Relaxed point defects in Ti2V3C4 (C2/m)

Each is one defect in a periodic cell, named by the atoms that it adds and removes. Nearby atoms may have rearranged, and its site needn't be the most stable one. Unless it was free, the lattice is the bulk crystal's, which may come from another functional.

Si in place of one C atom (C31SiTi16V24), relaxed in r2SCAN:
72
Lattice="3.5016 -5.9184 -6.3747 -7.0033 0 12.7494 -9.797 0 0.0087" pbc="T T T"
C -0.412 -4.426 -4.457
Ti -6.673 -4.442 -3.875
Ti 0.413 -4.409 -2.473
Ti -4.55 -2.958 -2.503
C -5.826 -4.446 -1.905
C -0.932 -2.961 -1.904
V -2.177 -4.439 -1.154
V -7.087 -2.973 -1.16
V -2.183 -1.476 -1.164
C -8.438 -4.453 -0.609
C -3.527 -2.981 -0.647
C -8.466 -1.511 -0.627
V -4.902 -4.45 -0.009
V -0.034 -2.979 -0.006
V -4.794 -1.561 -0.04
C -1.36 -4.45 0.633
C -6.253 -2.988 0.625
C -1.354 -1.483 0.62
Si -6.303 0 0.789
V -7.619 -4.478 1.167
V -2.702 -2.978 1.16
V -7.724 -1.69 1.183
V -2.69 0 1.153
C -3.972 -4.441 1.893
C -8.923 -3.013 1.918
C -3.914 -1.492 1.917
C -8.885 0 1.883
Ti -10.19 -4.461 2.514
Ti -5.252 -2.944 2.487
Ti -10.175 -1.476 2.499
Ti -5.094 0 2.689
Ti -8.022 0 3.841
Ti -3.155 -4.439 3.876
Ti -8.052 -2.96 3.872
Ti -3.088 -1.51 3.901
C -9.335 -4.434 4.487
C -4.434 -2.958 4.471
C -9.327 -1.473 4.469
C -4.357 0 4.544
V -5.685 -4.442 5.211
V -10.589 -2.946 5.215
V -5.679 -1.48 5.22
V -10.573 0 5.208
C -11.968 -4.408 5.748
C -7.028 -2.938 5.728
C -7.039 0 5.73
C -11.94 -1.466 5.766
V -8.295 -4.357 6.335
V -3.536 -2.94 6.368
V -8.404 -1.468 6.365
V -13.295 0 6.396
C -4.856 -4.435 6.994
C -9.754 -2.93 7
C -4.861 -1.468 7.007
C -9.747 0 6.997
V -6.204 -2.94 7.535
V -11.12 -1.441 7.542
V -6.222 0 7.522
V -11.225 -4.228 7.558
C -12.425 -2.905 8.293
C -7.474 -1.478 8.268
C -12.375 0 8.291
Ti -8.753 -2.974 8.862
Ti -13.691 -1.457 8.889
Ti -8.763 0 8.863
Ti -6.657 -1.479 10.25
Ti -11.557 0 10.269
C -7.943 0 10.844
C -12.837 -1.485 10.862
V -14.172 0 11.485
C -10.534 0 12.116
V -7.002 0 12.748
